Relaxed point defects in Y2SiO5 (C2/c)

Each is one defect in a periodic cell, named by the atoms that it adds and removes. Nearby atoms may have rearranged, and its site needn't be the most stable one. Unless it was free, the lattice is the bulk crystal's, which may come from another functional.

Y in place of one O atom (O59Si12Y25, charge +1), loosely relaxed in r2SCAN:
96
Lattice="-5.5571 0 8.8217 -7.2155 10.1085 -0.0011 -7.2155 -10.1085 -0.0011" pbc="T T T"
Y -7.955 -8.485 0.326
Y -7.868 -1.716 0.314
Y -7.896 4.995 0.296
O -10.476 0.531 0.498
O -3.23 3.868 0.55
O -3.376 -2.8 0.586
O -8.209 9.378 0.83
O -7.989 -4.013 0.893
O -8.047 2.7 0.856
O -6.867 -6.709 1.294
O -6.706 0.062 1.324
Y -10.105 -4.181 1.429
Y -3.172 -0.711 1.42
Y -10.177 2.627 1.43
O -6.712 6.799 1.35
O -9.867 -1.923 1.47
O -9.87 4.896 1.524
O -5.226 -4.41 1.559
O -12.416 -0.967 1.618
Si -10.821 -0.623 1.571
O -2.665 1.494 1.624
O -5.194 2.373 1.551
Si -3.648 2.815 1.715
Si -10.9 6.168 1.705
O -7.185 4.677 2.658
Si -6.241 5.998 2.709
O -11.885 -4.368 2.842
O -7.328 -1.918 2.801
Y -14.786 -1.467 2.77
Si -6.365 -0.601 2.77
O -12.008 2.515 2.847
Si -13.691 2.807 2.773
O -4.816 -1.006 2.93
Y -7.028 2.456 2.901
Y -6.999 -4.149 2.953
O -10.445 0.018 3.056
O -10.467 -6.719 3.184
O -10.509 6.724 3.193
O -9.116 2.855 3.447
O -9.147 -3.941 3.5
Y -12.666 0.423 3.508
O -9.344 9.518 3.497
O -6.848 0.414 3.939
O -14.017 3.966 3.891
O -14.045 -3.248 3.967
Y -9.292 -8.47 4.133
Y -9.251 -1.695 4.13
Y -9.142 5.119 4.096
Y -10.646 -4.994 4.713
Y -10.505 1.934 4.802
Y -10.802 8.457 4.761
O -6.092 2.873 4.928
O -5.991 -3.787 5.003
O -13.562 -0.662 5.134
O -10.882 -9.423 5.336
O -10.872 -2.655 5.284
O -10.767 4.136 5.314
O -9.475 0.063 5.641
O -9.508 -6.734 5.687
O -9.436 6.843 5.672
O -12.745 1.789 5.761
Y -12.943 4.196 5.829
Y -13.007 -2.697 5.914
Y -5.791 0.845 5.907
O -12.617 -4.902 6.02
O -8.039 -2.367 5.977
O -15.315 1.043 6.041
O -7.98 4.412 5.989
Si -13.653 -6.175 6.107
O -5.515 -1.42 6.077
Si -6.479 -2.754 6.16
Si -13.79 0.572 6.21
Si -9.077 -6.095 7.125
Si -9.12 0.646 7.118
O -10 -4.738 7.199
Si -16.298 -2.686 7.157
O -10.03 2.017 7.183
O -17.274 -1.371 7.27
O -7.558 0.955 7.334
O -14.711 4.314 7.27
Y -9.847 -2.5 7.357
O -14.727 -2.361 7.351
Y -17.11 0.927 7.376
Y -9.797 4.292 7.37
O -13.24 -6.823 7.545
O -13.291 6.753 7.622
O -13.302 0.1 7.671
O -11.946 -2.761 7.909
O -11.928 3.978 7.88
O -11.982 -9.496 7.964
O -9.718 -0.362 8.249
O -16.786 -3.764 8.285
O -16.838 3.018 8.302
Y -12 -5.078 8.533
Y -11.988 1.731 8.534
Y -12.051 8.488 8.51

Y in place of one O atom (O59Si12Y25, charge +3), loosely relaxed in r2SCAN:
96
Lattice="-5.5571 0 8.8217 -7.2155 10.1085 -0.0011 -7.2155 -10.1085 -0.0011" pbc="T T T"
Y -8.476 -8.269 0.206
Y -7.917 -1.709 0.29
Y -7.912 5.054 0.336
O -3.235 -2.967 0.544
O -10.597 0.526 0.537
O -3.039 3.637 0.505
O -8.017 -3.975 0.935
Y -12.714 1.381 0.866
O -8.04 9.608 0.861
O -7.948 2.764 0.956
O -6.659 0.009 1.192
O -6.695 6.842 1.283
Y -10.126 -4.271 1.481
O -9.982 -1.961 1.518
Y -2.974 -0.923 1.462
O -5.285 2.535 1.514
Y -9.944 2.588 1.529
O -5.253 -4.404 1.566
O -12.494 -0.777 1.561
O -9.908 4.783 1.586
Si -10.857 -0.628 1.693
O -2.876 1.361 1.711
Si -3.725 2.772 1.724
Si -10.901 6.085 1.698
Si -6.302 -0.567 2.676
O -14.481 1.519 2.678
Si -13.672 3.019 2.663
Si -6.287 6.18 2.73
O -7.346 -1.835 2.81
O -4.773 -1.066 2.841
O -12.045 2.506 2.77
O -7.279 4.874 2.811
O -11.944 -4.328 2.872
Y -7.017 -4.066 3.001
Y -14.333 -0.858 3.012
Y -6.947 2.636 3.026
O -10.475 -6.673 3.132
O -10.425 0.058 3.09
O -10.488 6.71 3.146
O -9.157 -3.993 3.522
O -9.116 2.751 3.547
O -9.196 9.411 3.491
O -6.657 0.536 3.82
O -13.956 -2.883 3.894
O -14.096 3.914 3.937
Y -9.301 -8.462 4.011
Y -9.303 -1.716 4.116
Y -9.256 5.047 4.141
Y -10.743 1.757 4.704
Y -10.785 8.37 4.69
Y -10.701 -5.018 4.757
O -13.071 -0.423 4.889
O -5.924 -3.751 4.971
O -5.934 2.966 5.037
O -10.794 -9.543 5.256
O -10.802 -2.762 5.34
O -10.829 4.013 5.319
O -9.562 0.009 5.619
O -15.154 0.936 5.712
O -9.524 6.74 5.701
O -9.577 -6.906 5.775
Y -5.696 0.858 5.827
Y -12.92 -2.503 5.873
O -8.021 -2.362 5.91
Y -12.965 4.244 5.912
Si -13.594 0.624 6.021
O -12.682 1.978 5.98
O -8.011 4.362 5.97
O -12.689 -4.762 6.062
Si -6.467 -2.731 6.115
O -5.494 -1.404 6.099
Si -13.661 -6.078 6.162
Si -9.124 0.588 7.065
Y -16.818 0.729 7.07
O -7.561 1.04 7.145
Si -9.152 -6.238 7.209
Si -16.294 -2.786 7.16
O -10.077 1.913 7.248
O -10.042 -4.861 7.264
O -14.734 -2.365 7.267
O -17.272 -1.455 7.319
Y -9.765 -2.571 7.361
O -14.785 4.159 7.388
Y -9.817 4.189 7.354
O -13.342 0.048 7.525
O -13.354 6.726 7.577
O -13.3 -6.645 7.666
O -11.904 -9.35 7.89
O -11.91 -2.7 7.936
O -11.944 4.056 7.918
O -9.433 -0.489 8.239
O -16.687 -3.887 8.3
O -16.906 2.801 8.377
Y -12.048 -4.907 8.516
Y -12.054 1.742 8.497
Y -12.13 8.441 8.482

Y in place of one O atom (O59Si12Y25, charge +5), loosely relaxed in r2SCAN:
96
Lattice="-5.5571 0 8.8217 -7.2155 10.1085 -0.0011 -7.2155 -10.1085 -0.0011" pbc="T T T"
Y -8.577 -8.033 0.21
Y -7.966 -1.755 0.37
Y -7.955 5.03 0.359
O -3.119 3.62 0.512
O -3.242 -2.973 0.607
O -10.626 0.436 0.594
Y -12.707 1.405 0.567
O -8.067 -3.976 0.925
O -7.99 2.792 1.003
O -6.709 -6.836 1.13
O -6.684 -0.009 1.236
O -6.744 6.834 1.288
O -5.304 -4.408 1.548
Y -10.184 -4.297 1.514
O -10.124 -2.017 1.523
Y -3.319 -0.933 1.546
Y -9.983 2.533 1.529
O -5.369 2.504 1.538
O -12.632 -0.733 1.614
O -9.98 4.737 1.616
O -2.959 1.314 1.681
Si -3.811 2.732 1.719
Si -10.954 6.051 1.725
Si -10.978 -0.675 1.767
O -14.644 1.481 2.646
O -12.108 2.249 2.684
Si -13.657 2.813 2.711
O -7.427 -1.847 2.821
Si -6.419 -0.553 2.759
Si -6.328 6.215 2.758
O -11.99 -4.316 2.892
O -7.322 4.907 2.863
Y -7.039 -4.093 3.006
O -4.883 -1.046 2.992
O -10.547 -6.711 3.112
Y -6.994 2.641 3.089
O -10.483 -0.036 3.155
O -10.593 6.681 3.185
O -9.219 9.369 3.321
Y -14.251 -0.693 3.358
O -9.172 -4.04 3.518
O -9.177 2.701 3.529
O -13.983 3.888 3.83
O -13.941 -2.799 3.905
O -6.745 0.531 3.921
Y -9.442 -8.489 4.042
Y -9.307 5.013 4.118
Y -9.34 -1.76 4.161
Y -10.705 -5.07 4.745
Y -10.742 1.671 4.715
Y -10.777 8.332 4.736
O -5.963 -3.77 4.976
O -5.85 2.901 5.018
O -12.761 -0.461 5.089
O -14.993 0.698 5.322
O -10.843 3.977 5.316
O -10.769 -2.859 5.4
O -10.645 -9.603 5.574
O -9.382 -6.812 5.584
O -9.562 -0.019 5.639
O -9.469 6.735 5.673
Y -12.864 -2.597 5.903
O -8.02 -2.356 5.947
Y -12.966 4.256 5.905
O -8.009 4.279 5.901
O -12.709 -4.794 6.024
Si -13.507 0.641 6.011
Y -5.707 0.803 5.955
O -12.677 2.01 5.973
Si -13.652 -6.129 6.087
Si -6.475 -2.744 6.126
O -5.451 -1.449 6.106
Si -9.098 -6.315 7.108
Y -16.184 0.364 7.143
Si -9.142 0.567 7.085
O -7.625 1.14 7.144
Si -16.258 -2.86 7.153
O -14.766 -2.226 7.244
O -10.063 -4.996 7.31
O -10.162 1.84 7.302
Y -9.831 4.106 7.323
Y -9.737 -2.659 7.393
O -17.282 -1.558 7.381
O -14.758 4.139 7.391
O -13.266 -6.694 7.574
O -13.748 0.291 7.588
O -13.355 6.715 7.591
O -11.955 4.057 7.932
O -11.932 -2.659 7.962
O -16.785 2.539 8.117
O -9.367 -0.559 8.237
O -16.624 -3.978 8.259
O -12.563 -9.715 8.353
Y -12.082 -4.933 8.509
Y -12.129 1.794 8.542
Y -11.979 8.271 8.465

Y in place of one O atom (O59Si12Y25, charge -1, atomic moments summing to 1.7 μB), loosely relaxed in r2SCAN:
96
Lattice="-5.5571 0 8.8217 -7.2155 10.1085 -0.0011 -7.2155 -10.1085 -0.0011" pbc="T T T"
Y -8.326 -8.333 0.272
Y -8.083 -1.566 0.312
Y -7.952 5.024 0.293
Y -5.645 -7.34 0.487
O -3.227 -3.012 0.532
O -10.122 0.139 0.473
O -3.122 3.605 0.516
O -8.08 -3.773 0.901
O -7.981 2.78 0.922
O -8.097 9.546 0.908
O -6.7 6.746 1.191
O -6.721 0.03 1.262
O -5.27 -4.496 1.424
Y -10.098 -4.356 1.502
O -12.462 -0.893 1.451
Y -2.963 -0.945 1.501
Y -10.05 2.322 1.527
O -5.277 2.415 1.529
O -9.942 4.693 1.574
Si -10.927 6.004 1.644
Si -10.881 -0.692 1.67
Si -3.715 2.703 1.746
O -10.043 -2.083 1.755
O -2.821 1.33 1.809
Si -6.323 -0.573 2.729
Si -6.292 6.213 2.684
O -11.961 -4.348 2.825
O -12.027 2.46 2.813
Si -13.774 2.689 2.847
Y -7.005 -4.213 2.922
O -7.329 -1.86 2.872
O -4.776 -1.037 2.865
O -7.29 4.902 2.86
Y -14.238 -0.635 2.952
O -10.478 0.08 3.049
Y -7 2.604 2.977
O -10.59 6.631 3.118
O -10.556 -6.697 3.151
O -9.131 -4.077 3.538
O -9.181 9.331 3.524
O -9.13 2.679 3.56
O -14.501 1.446 3.656
O -13.87 -2.752 3.783
O -6.655 0.547 3.866
O -13.889 3.941 3.957
Y -9.308 -1.76 4.072
Y -9.309 4.967 4.068
Y -9.385 -8.505 4.188
Y -10.744 -5.016 4.724
Y -10.842 1.712 4.672
Y -10.789 8.37 4.72
O -5.906 -3.671 4.927
O -5.875 3.011 4.924
O -13.075 -0.353 4.959
O -10.821 -2.769 5.305
O -10.793 3.962 5.323
O -10.799 -9.609 5.39
O -9.469 -6.718 5.601
O -9.63 -0.049 5.629
O -9.504 6.685 5.646
Y -12.931 -2.397 5.836
O -8.038 -2.37 5.921
Y -5.673 0.928 5.915
Y -12.896 4.329 5.862
O -8.026 4.306 5.887
O -12.78 -4.695 5.98
O -15.277 0.851 6.043
O -12.767 2.039 6.042
Si -13.665 -6.078 6.053
Si -6.468 -2.691 6.101
O -5.538 -1.336 6.094
Si -13.677 0.674 6.087
Si -9.004 -6.147 7.053
Si -16.294 -2.855 7.118
Si -9.123 0.556 7.053
O -7.574 1.008 7.072
O -10.028 -4.854 7.213
O -14.764 -2.332 7.211
O -14.69 4.458 7.197
Y -9.798 -2.567 7.35
O -17.356 -1.61 7.315
O -10.099 1.863 7.251
Y -16.93 0.602 7.428
Y -9.769 4.103 7.353
O -13.281 -6.685 7.518
O -13.23 0.048 7.536
O -13.297 6.778 7.552
O -11.943 -2.526 7.89
O -11.894 4.062 7.938
O -11.901 -9.226 7.962
O -16.385 2.747 8.134
O -16.559 -3.988 8.256
O -9.402 -0.512 8.252
Y -12.237 -4.734 8.362
Y -12.071 1.75 8.5
Y -12.148 8.519 8.53

Y in place of one O atom (O59Si12Y25, charge -3, atomic moments summing to 1.6 μB), loosely relaxed in r2SCAN:
96
Lattice="-5.5571 0 8.8217 -7.2155 10.1085 -0.0011 -7.2155 -10.1085 -0.0011" pbc="T T T"
Y -8.271 -8.321 0.287
Y -8.096 -1.561 0.281
O -9.693 0.042 0.326
Y -7.993 4.979 0.299
O -3.185 -3.034 0.484
Y -12.745 2.439 0.644
O -3.192 3.732 0.634
O -8.114 -3.835 0.894
O -7.965 2.758 0.941
O -8.094 9.475 0.856
O -6.67 -0.012 1.213
O -6.756 6.643 1.181
O -5.293 -4.342 1.469
Y -10.211 -4.138 1.466
Y -2.926 -0.959 1.48
Si -10.978 -0.426 1.468
O -5.289 2.38 1.531
O -12.46 -1.254 1.57
Y -10.007 2.217 1.567
O -9.993 4.676 1.59
Si -10.925 6.032 1.629
O -10.054 -1.937 1.705
O -2.802 1.363 1.754
Si -3.738 2.718 1.788
Si -6.309 -0.575 2.7
Si -6.333 6.226 2.71
O -4.762 -1.033 2.843
O -12.007 -4.374 2.857
Y -7.06 -4.195 2.91
O -7.334 -1.846 2.868
Y -14.158 -0.497 2.894
O -12.081 2.569 2.924
O -7.318 4.9 2.909
O -10.4 0.201 2.961
Y -6.98 2.635 3.009
Si -13.83 2.701 2.956
O -10.514 6.705 3.065
O -10.661 -6.82 3.274
O -9.202 -4.051 3.491
O -9.155 9.42 3.492
O -9.113 2.694 3.592
O -13.919 -2.729 3.784
O -6.627 0.558 3.829
O -14.429 1.506 3.93
Y -9.384 -1.69 3.967
O -13.992 4.009 4.006
Y -9.347 4.979 4.056
Y -9.375 -8.537 4.217
Y -10.743 -5.032 4.731
Y -10.863 1.72 4.656
Y -10.768 8.415 4.686
O -5.883 -3.66 4.881
O -12.935 -0.32 4.868
O -5.976 2.991 5.022
O -10.821 -2.755 5.271
O -10.789 -9.62 5.401
O -10.802 3.98 5.358
O -9.472 -6.756 5.643
O -9.625 -0.036 5.612
O -9.535 6.737 5.587
Y -12.917 -2.362 5.833
O -8.03 -2.381 5.873
Y -5.656 0.907 5.924
Y -12.901 4.358 5.882
O -8.089 4.412 5.862
O -12.768 -4.708 5.98
Si -13.624 0.667 5.999
Si -13.747 -6.024 6.091
Si -6.458 -2.692 6.063
O -5.527 -1.343 6.068
O -15.233 0.693 6.097
O -12.766 2.068 6.083
Si -9.114 0.535 7.049
Si -9.038 -6.177 7.098
Si -16.307 -2.852 7.065
O -7.567 0.985 7.087
O -10.033 -4.857 7.201
O -14.764 -2.396 7.175
O -14.719 4.435 7.217
Y -9.796 -2.588 7.31
O -17.351 -1.602 7.293
O -10.079 1.848 7.276
O -13.057 -0.057 7.386
Y -9.768 4.082 7.389
Y -16.847 0.573 7.507
O -13.265 6.727 7.492
O -13.536 -6.548 7.609
O -11.926 -9.198 7.947
O -11.92 -2.599 7.865
O -11.896 4.045 7.957
O -16.641 -3.969 8.196
O -9.399 -0.54 8.236
O -16.381 2.726 8.191
Y -12.223 -4.8 8.387
Y -12.083 1.709 8.484
Y -12.101 8.436 8.58

Y in place of one O atom (O59Si12Y25, charge +2, atomic moments summing to 0.9 μB), loosely relaxed in r2SCAN:
96
Lattice="-5.5571 0 8.8217 -7.2155 10.1085 -0.0011 -7.2155 -10.1085 -0.0011" pbc="T T T"
Y -8.427 -8.374 0.162
Y -7.941 -1.703 0.287
O -10.48 0.471 0.425
Y -7.937 5.051 0.35
O -3.218 -2.991 0.533
O -3.091 3.679 0.53
O -8.034 -3.965 0.929
Y -12.755 1.556 0.88
O -8.059 9.574 0.852
O -7.963 2.749 0.967
O -6.666 -0.012 1.187
O -6.679 6.852 1.273
Y -10.146 -4.268 1.478
Y -2.976 -0.93 1.467
O -12.49 -0.695 1.526
O -5.277 2.489 1.53
O -5.261 -4.382 1.554
O -10.019 -1.954 1.555
Si -10.852 -0.574 1.633
Y -9.966 2.506 1.574
O -9.931 4.746 1.599
O -2.856 1.351 1.722
Si -3.712 2.753 1.73
Si -10.902 6.069 1.69
Si -6.31 -0.577 2.675
Si -6.286 6.191 2.721
O -7.354 -1.847 2.815
O -4.78 -1.074 2.841
O -14.466 1.514 2.804
Si -13.672 3.016 2.786
O -7.293 4.892 2.803
O -11.954 -4.352 2.869
O -12.034 2.551 2.907
Y -7.033 -4.095 3.002
Y -14.305 -0.833 2.986
O -10.384 0.148 3.014
Y -6.943 2.646 3.027
O -10.486 6.703 3.135
O -10.485 -6.697 3.152
O -9.174 -4.001 3.516
O -9.174 9.389 3.484
O -9.102 2.753 3.58
O -6.669 0.538 3.805
O -13.926 -2.862 3.884
Y -9.282 -8.467 4.025
O -14.138 3.924 4.04
Y -9.329 -1.712 4.083
Y -9.268 5.031 4.141
Y -10.759 1.772 4.726
Y -10.772 8.373 4.687
Y -10.714 -5.032 4.755
O -13.065 -0.396 4.878
O -5.919 -3.749 4.953
O -5.917 2.987 5.024
O -10.787 -9.556 5.214
O -10.81 -2.763 5.325
O -10.826 4.021 5.351
O -9.628 -0.031 5.62
O -9.496 6.736 5.673
O -9.587 -6.903 5.79
O -15.161 0.927 5.774
Y -5.677 0.858 5.813
Y -12.917 -2.474 5.873
O -8.026 -2.372 5.888
Y -12.955 4.273 5.949
Si -13.593 0.628 6.032
O -12.696 1.997 6.016
O -8.008 4.358 5.972
O -12.7 -4.745 6.064
Si -6.468 -2.731 6.097
O -5.499 -1.406 6.072
Si -13.656 -6.076 6.162
Si -9.127 0.569 7.043
O -7.563 0.993 7.044
Si -16.288 -2.792 7.138
Y -16.877 0.729 7.103
Si -9.152 -6.221 7.213
O -10.073 1.899 7.241
O -10.049 -4.847 7.254
Y -9.768 -2.567 7.349
O -14.733 -2.365 7.262
O -17.281 -1.476 7.278
O -14.787 4.187 7.389
Y -9.8 4.17 7.378
O -13.268 0.006 7.504
O -13.343 6.721 7.556
O -13.285 -6.652 7.654
O -11.877 -9.41 7.834
O -11.913 -2.692 7.937
O -11.937 4.056 7.958
O -9.418 -0.496 8.236
O -16.68 -3.888 8.281
O -16.908 2.848 8.395
Y -12.064 -4.893 8.511
Y -12.053 1.733 8.508
Y -12.115 8.478 8.462

Y in place of one O atom (O59Si12Y25, charge +4, atomic moments summing to 0.5 μB), loosely relaxed in r2SCAN:
96
Lattice="-5.5571 0 8.8217 -7.2155 10.1085 -0.0011 -7.2155 -10.1085 -0.0011" pbc="T T T"
Y -8.536 -8.115 0.244
Y -7.944 5.033 0.342
Y -8.002 -1.734 0.365
O -3.081 3.576 0.522
O -3.246 -3.034 0.559
O -10.556 0.405 0.59
Y -12.625 1.462 0.561
O -8.07 -3.955 0.944
O -7.964 2.799 0.989
O -6.695 -6.843 1.143
O -6.737 -0.002 1.217
O -6.643 6.758 1.239
O -5.313 -4.416 1.548
Y -10.178 -4.332 1.529
Y -3.139 -0.996 1.526
Y -9.934 2.498 1.548
O -5.351 2.484 1.518
O -10.139 -2.043 1.568
O -12.625 -0.679 1.596
O -9.987 4.702 1.614
O -2.947 1.283 1.715
Si -3.79 2.699 1.725
Si -10.956 6.024 1.702
Si -10.978 -0.68 1.766
Si -6.382 -0.55 2.722
O -14.655 1.521 2.718
O -12.089 2.271 2.703
Si -13.643 2.826 2.733
Si -6.307 6.195 2.741
O -7.424 -1.824 2.833
O -11.979 -4.349 2.921
O -4.856 -1.083 2.892
O -7.323 4.904 2.857
Y -7.029 -4.065 3.011
O -10.566 -6.726 3.124
O -10.467 -0.02 3.144
Y -6.956 2.649 3.08
O -10.563 6.681 3.145
Y -14.333 -0.7 3.276
O -9.166 -4.054 3.534
O -9.139 2.683 3.543
O -9.277 9.369 3.478
O -13.944 3.934 3.833
O -13.945 -2.804 3.865
O -6.647 0.553 3.885
Y -9.463 -8.51 4.08
Y -9.355 -1.775 4.149
Y -9.307 5.017 4.114
Y -10.734 1.664 4.722
Y -10.868 8.316 4.724
Y -10.724 -5.072 4.76
O -5.911 -3.717 4.971
O -12.794 -0.437 5.034
O -5.854 2.948 5.034
O -10.825 3.964 5.31
O -10.812 -2.846 5.388
O -15.018 0.749 5.372
O -10.657 -9.624 5.602
O -9.41 -6.793 5.586
O -9.552 -0.045 5.643
O -9.546 6.733 5.691
Y -12.907 -2.557 5.881
O -8.06 -2.425 5.935
Y -12.937 4.282 5.901
O -8.028 4.307 5.881
Si -13.514 0.658 5.988
Y -5.673 0.852 5.965
O -12.668 2.023 5.964
Si -13.678 -6.096 6.107
O -12.734 -4.761 6.052
Si -6.497 -2.733 6.133
O -5.54 -1.395 6.126
Si -9.088 -6.31 7.105
Y -16.186 0.233 7.147
Si -9.14 0.537 7.097
Si -16.338 -2.863 7.175
O -14.877 -2.117 7.216
O -7.621 1.093 7.17
O -10.083 -5.006 7.321
O -10.153 1.824 7.279
Y -9.802 4.082 7.33
Y -9.782 -2.657 7.39
O -14.748 4.178 7.353
O -17.392 -1.616 7.477
O -13.347 -6.651 7.604
O -13.693 0.267 7.567
O -13.367 6.715 7.587
O -11.987 -2.655 7.946
O -11.936 4.052 7.922
O -16.714 2.538 8.121
O -12.413 -9.528 8.207
O -16.522 -4.037 8.258
O -9.408 -0.576 8.251
Y -12.113 -4.929 8.511
Y -12.115 1.775 8.526
Y -12.167 8.386 8.546

Y in place of one O atom (O59Si12Y25, charge -2, atomic moments summing to 0.9 μB), loosely relaxed in r2SCAN:
96
Lattice="-5.5571 0 8.8217 -7.2155 10.1085 -0.0011 -7.2155 -10.1085 -0.0011" pbc="T T T"
Y -8.191 -8.272 0.292
Y -8.12 -1.546 0.29
O -9.833 0.01 0.334
Y -7.996 4.954 0.295
O -3.213 -3.045 0.512
Y -12.693 2.664 0.625
O -3.156 3.725 0.618
O -8.045 9.506 0.828
O -8.119 -3.791 0.896
O -7.972 2.745 0.944
O -6.706 -0.009 1.225
O -6.77 6.634 1.185
O -5.282 -4.511 1.413
Y -10.208 -4.158 1.469
O -12.433 -1.237 1.469
Y -2.903 -0.941 1.455
Si -10.952 -0.486 1.538
O -5.268 2.374 1.512
Y -10.021 2.223 1.591
O -9.966 4.656 1.58
Si -10.932 5.983 1.633
O -2.763 1.364 1.728
O -10.031 -1.954 1.77
Si -3.716 2.708 1.767
Si -6.3 -0.583 2.698
Si -6.335 6.215 2.709
O -12.006 -4.38 2.839
O -4.748 -1.039 2.806
Y -7.06 -4.217 2.92
O -7.316 -1.859 2.892
Y -14.144 -0.506 2.869
Si -13.801 2.708 2.939
O -7.314 4.899 2.939
O -10.424 0.19 2.989
O -12.055 2.623 2.956
Y -6.972 2.624 3.001
O -10.593 6.631 3.093
O -10.655 -6.826 3.254
O -9.195 -4.074 3.495
O -9.148 9.389 3.469
O -9.105 2.682 3.608
O -13.878 -2.702 3.757
O -6.601 0.554 3.828
O -14.468 1.492 3.834
Y -9.352 -1.711 4.009
O -14.006 3.991 4.017
Y -9.345 4.961 4.075
Y -9.385 -8.543 4.212
Y -10.771 -5.041 4.706
Y -10.854 1.728 4.693
Y -10.777 8.4 4.67
O -5.882 -3.654 4.873
O -12.977 -0.306 4.884
O -5.948 3.009 5.014
O -10.816 -2.767 5.297
O -10.806 -9.639 5.389
O -10.799 3.978 5.38
O -9.484 -6.73 5.619
O -9.574 -0.026 5.602
O -9.518 6.74 5.581
Y -12.925 -2.347 5.829
O -8.039 -2.42 5.901
Y -5.669 0.914 5.919
Y -12.9 4.359 5.876
O -8.083 4.385 5.901
O -12.787 -4.672 5.963
Si -13.655 0.676 6.026
Si -13.73 -6.014 6.085
Si -6.46 -2.707 6.069
O -5.547 -1.344 6.106
O -15.265 0.754 6.09
O -12.787 2.07 6.082
Si -9.028 -6.173 7.071
Si -16.313 -2.845 7.063
Si -9.095 0.543 7.05
O -7.556 1.023 7.131
O -14.769 -2.389 7.183
O -14.734 4.481 7.194
O -10.115 -4.935 7.289
Y -9.791 -2.609 7.331
O -17.367 -1.599 7.285
O -10.089 1.838 7.27
O -13.116 -0.04 7.421
Y -9.775 4.079 7.403
Y -16.903 0.592 7.499
O -13.255 6.688 7.485
O -13.429 -6.524 7.599
O -11.877 -9.008 7.905
O -11.935 -2.6 7.88
O -11.907 4.029 7.957
O -16.651 -3.958 8.202
O -9.389 -0.558 8.215
O -16.377 2.732 8.158
Y -12.269 -4.736 8.405
Y -12.083 1.712 8.487
Y -12.108 8.363 8.556

Y in place of one O atom (O59Si12Y25, charge -4, atomic moments summing to 2.2 μB), loosely relaxed in r2SCAN:
96
Lattice="-5.5571 0 8.8217 -7.2155 10.1085 -0.0011 -7.2155 -10.1085 -0.0011" pbc="T T T"
Y -8.086 -1.566 0.256
O -9.62 0.064 0.319
Y -7.992 5.005 0.299
Y -8.314 -8.246 0.432
O -3.157 -3.054 0.476
Y -12.727 2.339 0.662
O -3.182 3.701 0.655
O -8.103 -3.85 0.891
O -7.973 2.789 0.929
O -8.109 9.505 0.882
O -6.643 -0.026 1.191
O -6.772 6.682 1.204
Si -10.953 -0.427 1.431
O -5.28 -4.294 1.493
Y -10.195 -4.162 1.455
Y -2.939 -0.966 1.473
O -5.363 2.458 1.471
O -10.067 -1.952 1.65
O -12.474 -1.205 1.599
Y -9.991 2.229 1.579
O -9.989 4.68 1.609
Si -10.907 6.042 1.644
O -2.981 1.289 1.716
Si -3.808 2.699 1.792
Si -6.306 -0.58 2.691
Si -6.339 6.249 2.724
O -4.77 -1.073 2.846
O -12.008 -4.343 2.85
Y -7.066 -4.222 2.91
O -7.353 -1.835 2.864
Y -14.156 -0.496 2.91
O -10.353 0.184 2.925
O -12.042 2.501 2.871
Si -13.978 2.662 2.911
O -7.314 4.917 2.927
Y -6.975 2.651 3.009
O -10.477 6.725 3.07
O -10.782 -6.853 3.292
O -9.214 -4.055 3.487
O -9.149 9.436 3.493
O -9.092 2.704 3.611
O -13.924 -2.724 3.819
O -6.598 0.57 3.811
Y -9.396 -1.691 3.96
O -13.956 3.987 3.98
O -14.253 1.469 4.114
Y -9.337 4.983 4.076
Y -9.305 -8.515 4.169
Y -10.887 1.713 4.611
Y -10.765 -5.036 4.718
Y -10.756 8.458 4.694
O -12.813 -0.332 4.806
O -5.898 -3.673 4.895
O -6.012 3 5.056
O -10.818 -2.761 5.282
O -10.801 -9.578 5.386
O -10.801 3.978 5.359
O -9.433 -6.732 5.613
O -9.587 -0.008 5.595
O -9.545 6.744 5.586
Si -13.627 0.704 5.841
O -8.033 -2.381 5.858
Y -12.901 -2.305 5.871
Y -12.905 4.345 5.863
O -8.097 4.429 5.918
O -12.766 -4.703 6.009
O -5.536 -1.327 6.035
Y -5.665 0.927 5.957
Si -13.754 -6.012 6.136
Si -6.46 -2.68 6.063
O -15.241 0.607 6.058
O -12.75 2.083 6.121
Si -9.029 -6.174 7.085
Si -16.316 -2.871 7.07
Si -9.112 0.543 7.056
O -7.577 1.029 7.144
O -10.046 -4.876 7.207
O -14.77 -2.433 7.187
O -14.719 4.464 7.216
Y -9.778 -2.606 7.307
O -17.349 -1.61 7.297
O -13.067 -0.095 7.269
O -10.107 1.825 7.325
Y -9.794 4.047 7.41
Y -16.817 0.562 7.477
O -13.278 6.784 7.514
O -13.508 -6.546 7.65
O -11.897 -2.62 7.881
O -11.918 4.075 7.939
O -11.918 -9.292 7.967
O -16.658 -3.992 8.196
O -9.38 -0.58 8.206
O -16.38 2.722 8.163
Y -12.179 -4.83 8.426
Y -12.153 1.687 8.441
Y -12.11 8.508 8.584
